Relaxed structures: Y2PCl3

Biaxial strain was applied to Y2PCl3 in the (100) plane. Positive strain is tensile. Indices refer to the conventional cell of the ordered crystal (P4/mmm). On the tetragonal axes of the simpler crystal in which P and Cl aren't told apart, (100) is of the type {110}. The atoms and the rest of the lattice relaxed, so that the only stress is the imposed one.

Y2PCl3 (P4/mmm), -3% biaxial strain in the (100) plane, relaxed in PBEsol (GPAW):
{"group": "Pmmm", "cell": {"a": 5.066, "b": 5.301, "c": 5.494}, "sites": [["Cl", "1a", 0, 0, 0], ["Cl", "1d", 0.5, 0, 0.5], ["Cl", "1f", 0.5, 0.5, 0], ["P", "1g", 0, 0.5, 0.5], ["Y", "1c", 0, 0, 0.5], ["Y", "1e", 0, 0.5, 0]]}

Y2PCl3 (P4/mmm), -4.5% biaxial strain in the (100) plane, relaxed in PBEsol (GPAW):
{"group": "Pmmm", "cell": {"a": 4.988, "b": 5.219, "c": 5.509}, "sites": [["Cl", "1a", 0, 0, 0], ["Cl", "1d", 0.5, 0, 0.5], ["Cl", "1f", 0.5, 0.5, 0], ["P", "1g", 0, 0.5, 0.5], ["Y", "1c", 0, 0, 0.5], ["Y", "1e", 0, 0.5, 0]]}

Y2PCl3 (P4/mmm), -4.5% biaxial strain in the (100) plane, other dimensions held, relaxed in PBEsol (GPAW):
{"group": "Pmmm", "cell": {"a": 4.988, "b": 5.219, "c": 5.465}, "sites": [["Cl", "1a", 0, 0, 0], ["Cl", "1d", 0.5, 0, 0.5], ["Cl", "1f", 0.5, 0.5, 0], ["P", "1g", 0, 0.5, 0.5], ["Y", "1c", 0, 0, 0.5], ["Y", "1e", 0, 0.5, 0]]}
